Relaxed point defects in GeSi2 (Imma)

Each is one defect in a periodic cell, named by the atoms that it adds and removes. Nearby atoms may have rearranged, and its site needn't be the most stable one. Unless it was free, the lattice is the bulk crystal's, which may come from another functional.

One interstitial Ge atom (Ge19Si36, charge +1, atomic moments summing to 0.3 μB), relaxed in r2SCAN:
55
Lattice="0 -11.6899 0 -5.8502 -5.845 -8.271 5.8502 -5.845 -8.271" pbc="T T T"
Ge 0.082 -22.477 -15.815
Ge 0.071 -18.469 -15.812
Ge 0.02 -14.627 -15.805
Si 1.959 -20.472 -13.067
Si 1.949 -16.569 -13.084
Si -1.964 -12.729 -13.066
Si 1.952 -12.688 -13.078
Si -1.946 -20.467 -13.016
Si -1.963 -16.52 -13.038
Si 0.008 -16.581 -11.743
Si 0.004 -12.66 -11.743
Si 0.028 -8.762 -11.708
Si -3.821 -14.636 -10.483
Si -3.899 -18.521 -10.385
Si -0.012 -18.511 -10.383
Si 3.893 -18.512 -10.402
Si -0.101 -14.634 -10.45
Si 3.89 -14.621 -10.434
Si -3.904 -10.729 -10.387
Si -0.022 -10.729 -10.391
Si 3.887 -10.718 -10.396
Ge 1.836 -14.607 -9.083
Ge -1.967 -14.622 -8.979
Ge -1.957 -10.721 -8.999
Ge 1.944 -10.691 -9.018
Ge -1.952 -6.831 -8.995
Ge 1.955 -6.84 -9.02
Ge 3.923 -14.6 -7.591
Ge -1.922 -16.583 -7.54
Ge 1.933 -16.615 -7.528
Ge -1.935 -12.669 -7.546
Ge 1.909 -12.619 -7.525
Ge -1.939 -8.783 -7.539
Ge 1.961 -8.771 -7.536
Si 0.014 -8.77 -6.152
Si 3.92 -8.785 -6.162
Si -3.851 -12.676 -6.124
Si -0.013 -12.666 -6.116
Si 3.919 -12.605 -6.078
Si -3.881 -8.777 -6.147
Si -3.841 -4.878 -6.123
Si 0.005 -4.867 -6.12
Si 3.949 -4.923 -6.079
Si 0.006 -14.621 -4.792
Si -0.009 -10.717 -4.816
Si 0 -6.835 -4.813
Si -1.942 -10.726 -3.479
Si 1.945 -10.742 -3.475
Si -1.938 -6.803 -3.47
Si 1.949 -6.806 -3.471
Si -1.939 -2.921 -3.456
Si 1.948 -2.922 -3.431
Ge 0.118 -8.782 -0.822
Ge 0.001 -1.011 -0.756
Ge -0.009 -4.85 -0.75

One interstitial Ge atom (Ge19Si36, charge -1, atomic moments summing to 0.4 μB), loosely relaxed in r2SCAN:
55
Lattice="0 -11.6899 0 -5.8502 -5.845 -8.271 5.8502 -5.845 -8.271" pbc="T T T"
Ge 0.025 -22.377 -15.796
Ge 0.04 -18.476 -15.808
Ge 0.025 -14.588 -15.807
Si -1.928 -20.432 -13.097
Si 1.981 -20.432 -13.082
Si -1.872 -16.521 -13.099
Si 2.003 -16.533 -13.081
Si -1.935 -12.63 -13.092
Si 1.972 -12.642 -13.094
Si 0.058 -16.504 -11.774
Si 0.023 -12.618 -11.747
Si 0.026 -8.72 -11.748
Si -4.07 -18.479 -10.503
Si -0.034 -18.455 -10.425
Si 3.834 -18.476 -10.366
Si -3.893 -14.552 -10.374
Si 0.014 -14.581 -10.426
Si 3.927 -14.573 -10.412
Si -3.89 -10.686 -10.397
Si 0.013 -10.675 -10.405
Si 3.886 -10.67 -10.41
Ge 1.986 -14.589 -9.073
Ge -2.039 -6.784 -9.099
Ge -1.918 -14.58 -9.003
Ge -1.931 -10.679 -9.001
Ge 1.959 -10.656 -8.998
Ge 1.908 -6.75 -9.026
Ge -1.922 -16.569 -7.579
Ge 1.968 -16.519 -7.568
Ge 2 -12.672 -7.598
Ge -1.937 -8.71 -7.578
Ge 1.976 -8.65 -7.596
Ge -1.911 -12.631 -7.534
Si 0.056 -12.765 -6.182
Si 3.937 -12.629 -6.163
Si -3.857 -8.743 -6.162
Si 3.923 -8.721 -6.17
Si 0.014 -8.618 -6.218
Si 0.03 -4.891 -6.182
Si -3.852 -4.839 -6.158
Si 3.918 -4.835 -6.161
Si -3.849 -12.63 -6.145
Ge 1.16 -10.576 -5.658
Si 0.004 -14.663 -4.829
Si 0.001 -6.784 -4.796
Si -0.131 -11.894 -3.92
Si -1.935 -6.769 -3.463
Si 1.969 -6.78 -3.469
Si -1.92 -2.861 -3.461
Si 1.963 -2.918 -3.507
Si -1.989 -10.679 -3.397
Si 2.095 -10.632 -3.418
Ge 0.01 -8.733 -0.72
Ge -0.001 -4.835 -0.741
Ge -0.058 -0.938 -0.699

One interstitial Si atom (Ge18Si37, charge +2), relaxed in r2SCAN:
55
Lattice="0 -11.6899 0 -5.8502 -5.845 -8.271 5.8502 -5.845 -8.271" pbc="T T T"
Ge 0.021 -22.407 -15.955
Ge 0.019 -18.494 -15.864
Ge 0.025 -14.612 -15.868
Si 0.011 -10.725 -13.154
Si -1.983 -20.428 -13.13
Si 1.979 -20.427 -13.126
Si -1.96 -16.561 -13.126
Si 1.95 -16.566 -13.118
Si -1.977 -12.688 -13.131
Si 1.982 -12.695 -13.128
Si -0.005 -16.565 -11.798
Si 0.007 -12.725 -11.716
Si 0 -8.713 -11.742
Si -3.914 -18.497 -10.456
Si -3.913 -14.609 -10.456
Si 3.873 -18.501 -10.45
Si -0.032 -18.448 -10.392
Si -0.034 -14.685 -10.402
Si 3.876 -14.615 -10.449
Si -3.913 -10.7 -10.43
Si -0.009 -10.707 -10.382
Si 3.9 -10.706 -10.434
Ge 1.947 -14.596 -9.052
Ge 1.939 -6.846 -9.053
Ge -1.987 -14.595 -9.047
Ge -1.981 -10.706 -9.024
Ge 1.974 -10.712 -9.029
Ge -1.981 -6.837 -9.05
Ge -1.87 -16.573 -7.653
Ge 1.882 -16.58 -7.639
Ge -1.929 -12.667 -7.585
Ge 1.954 -12.675 -7.585
Ge -1.926 -8.767 -7.573
Ge 1.961 -8.77 -7.575
Si 3.846 -4.859 -6.264
Si 0.014 -12.664 -6.195
Si -3.884 -12.643 -6.211
Si 3.922 -12.642 -6.216
Si -3.883 -8.786 -6.206
Si 0.02 -8.776 -6.188
Si 3.932 -8.779 -6.213
Si -3.829 -4.867 -6.241
Si 0.004 -4.878 -6.177
Si -0.002 -14.612 -4.864
Si -0.006 -10.725 -4.855
Si 0.002 -6.832 -4.861
Si -1.947 -10.71 -3.511
Si 1.947 -10.705 -3.517
Si -1.925 -6.801 -3.494
Si 1.941 -6.793 -3.494
Si -1.927 -2.917 -3.498
Si 1.935 -2.914 -3.498
Ge -0.01 -8.715 -0.803
Ge -0.005 -4.86 -0.775
Ge -0.014 -1.005 -0.814

One interstitial Si atom (Ge18Si37, charge -2), loosely relaxed in r2SCAN:
55
Lattice="0 -11.6899 0 -5.8502 -5.845 -8.271 5.8502 -5.845 -8.271" pbc="T T T"
Ge 0 -22.396 -15.756
Ge 0.006 -18.472 -15.797
Ge 0.047 -14.607 -15.759
Si -1.961 -20.415 -13.065
Si 1.955 -20.404 -13.075
Si 1.934 -16.563 -13.052
Si 2.066 -12.646 -13.119
Si -1.949 -16.575 -13.016
Si -2.077 -12.581 -12.987
Si 0.172 -13.723 -12.687
Si 0.01 -16.628 -11.664
Si 0.011 -8.691 -11.743
Si -1.007 -12.458 -10.875
Si -3.917 -18.483 -10.353
Si -3.965 -14.582 -10.383
Si -0.025 -14.632 -10.438
Si 3.851 -14.595 -10.363
Si -3.94 -10.686 -10.383
Si 3.895 -10.686 -10.372
Si 0.034 -10.547 -10.357
Si -0.024 -18.536 -10.33
Si 3.874 -18.495 -10.337
Ge -1.977 -14.627 -9.025
Ge 1.894 -14.576 -8.999
Ge -1.957 -10.662 -9.021
Ge 1.963 -10.641 -8.966
Ge 1.93 -6.853 -8.921
Ge -1.973 -6.823 -8.939
Ge -1.952 -12.646 -7.58
Ge -1.985 -16.532 -7.52
Ge 1.926 -16.546 -7.514
Ge 1.94 -12.628 -7.543
Ge -1.938 -8.792 -7.498
Ge 2.064 -8.784 -7.392
Si -3.871 -12.629 -6.148
Si -0.014 -12.63 -6.149
Si 3.897 -12.62 -6.138
Si -3.843 -8.769 -6.1
Si 0.02 -8.744 -6.115
Si -0.028 -4.856 -6.124
Si -3.888 -4.832 -6.105
Si 3.896 -4.837 -6.101
Si 4.06 -8.699 -5.956
Si -0.015 -14.584 -4.802
Si -0.022 -10.702 -4.78
Si -0.086 -6.807 -4.778
Si -1.97 -10.702 -3.424
Si 1.931 -10.696 -3.433
Si -1.959 -6.788 -3.411
Si 1.817 -6.765 -3.444
Si -1.954 -2.886 -3.436
Si 1.939 -2.884 -3.444
Ge -0.041 -8.751 -0.693
Ge -0.007 -4.825 -0.727
Ge -0.01 -0.962 -0.68

One interstitial Si atom (Ge18Si37, charge +1, atomic moments summing to 0.4 μB), loosely relaxed in r2SCAN:
55
Lattice="0 -11.6899 0 -5.8502 -5.845 -8.271 5.8502 -5.845 -8.271" pbc="T T T"
Ge 0.009 -22.418 -15.954
Ge 0.009 -18.505 -15.865
Ge 0.032 -14.611 -15.867
Si 1.948 -20.468 -13.127
Si -2.003 -20.415 -13.123
Si 1.948 -16.584 -13.121
Si -1.955 -16.548 -13.133
Si -1.956 -12.671 -13.127
Si 1.986 -12.717 -13.127
Si 0.052 -10.675 -13.113
Si -0.004 -16.564 -11.793
Si 0.035 -12.707 -11.73
Si -0.038 -8.7 -11.721
Si -3.924 -18.492 -10.464
Si 3.87 -18.514 -10.458
Si -3.911 -14.594 -10.458
Si -0.033 -18.444 -10.385
Si -0.028 -14.672 -10.411
Si 3.878 -14.622 -10.446
Si -3.916 -10.693 -10.437
Si -0.018 -10.719 -10.391
Si 3.893 -10.716 -10.438
Ge -1.988 -6.838 -9.052
Ge 1.941 -6.826 -9.055
Ge -1.979 -14.602 -9.049
Ge 1.942 -14.613 -9.05
Ge -1.982 -10.71 -9.021
Ge 1.965 -10.707 -9.037
Ge -1.879 -16.577 -7.648
Ge 1.927 -16.581 -7.607
Ge -1.944 -12.676 -7.58
Ge 1.949 -12.675 -7.595
Ge -1.926 -8.777 -7.575
Ge 1.972 -8.762 -7.586
Si -3.896 -12.668 -6.199
Si 0.009 -12.662 -6.199
Si 3.91 -12.634 -6.211
Si -3.866 -8.804 -6.204
Si 0.028 -8.765 -6.195
Si 3.937 -8.759 -6.21
Si -3.837 -4.91 -6.249
Si 0.01 -4.873 -6.187
Si 3.897 -4.829 -6.224
Si -0.023 -14.613 -4.869
Si -0.004 -10.718 -4.861
Si 0.009 -6.824 -4.858
Si -1.948 -10.716 -3.514
Si 1.952 -10.694 -3.52
Si -1.92 -6.815 -3.498
Si 1.956 -6.787 -3.504
Si -1.949 -2.926 -3.507
Si 1.914 -2.896 -3.505
Ge -0.006 -8.73 -0.806
Ge -0.009 -4.864 -0.776
Ge -0.012 -1.004 -0.827

One interstitial Si atom (Ge18Si37, charge -1, atomic moments summing to 0.3 μB), loosely relaxed in r2SCAN:
55
Lattice="0 -11.6899 0 -5.8502 -5.845 -8.271 5.8502 -5.845 -8.271" pbc="T T T"
Ge -0.007 -22.391 -15.777
Ge 0.012 -18.473 -15.795
Ge 0.049 -14.601 -15.784
Si -1.964 -20.414 -13.06
Si 1.95 -20.414 -13.071
Si 1.939 -16.551 -13.055
Si 2.065 -12.642 -13.136
Si -1.955 -16.569 -13.023
Si -2.089 -12.586 -13.032
Si 0.144 -13.737 -12.661
Si 0.007 -16.606 -11.683
Si 0.005 -8.697 -11.739
Si -1.013 -12.472 -10.891
Si -3.915 -18.486 -10.356
Si -0.043 -14.656 -10.378
Si -3.955 -14.592 -10.379
Si 3.858 -14.595 -10.361
Si -3.918 -10.687 -10.376
Si 3.89 -10.685 -10.365
Si -0.026 -18.521 -10.342
Si 3.869 -18.492 -10.346
Si 0.039 -10.545 -10.329
Ge -1.996 -14.614 -8.984
Ge 1.907 -14.575 -8.984
Ge -1.95 -10.654 -8.997
Ge 1.972 -10.655 -8.948
Ge -1.971 -6.816 -8.949
Ge 1.928 -6.84 -8.935
Ge -1.947 -12.634 -7.556
Ge 1.921 -16.552 -7.516
Ge -1.983 -16.544 -7.513
Ge 1.943 -12.632 -7.524
Ge -1.924 -8.776 -7.502
Ge 2.047 -8.767 -7.417
Si -3.872 -12.627 -6.141
Si -0.01 -12.636 -6.134
Si 3.905 -12.625 -6.136
Si -3.836 -8.765 -6.128
Si 0.025 -8.745 -6.112
Si -0.027 -4.86 -6.119
Si -3.905 -4.829 -6.119
Si 3.896 -4.823 -6.116
Si 4.042 -8.72 -6.005
Si -0.015 -14.592 -4.795
Si -0.019 -10.701 -4.78
Si -0.072 -6.812 -4.771
Si -1.965 -10.699 -3.428
Si 1.932 -10.699 -3.432
Si -1.966 -6.79 -3.408
Si 1.842 -6.776 -3.433
Si -1.956 -2.889 -3.436
Si 1.938 -2.887 -3.44
Ge -0.035 -8.744 -0.697
Ge 0.001 -4.83 -0.725
Ge -0.014 -0.956 -0.696
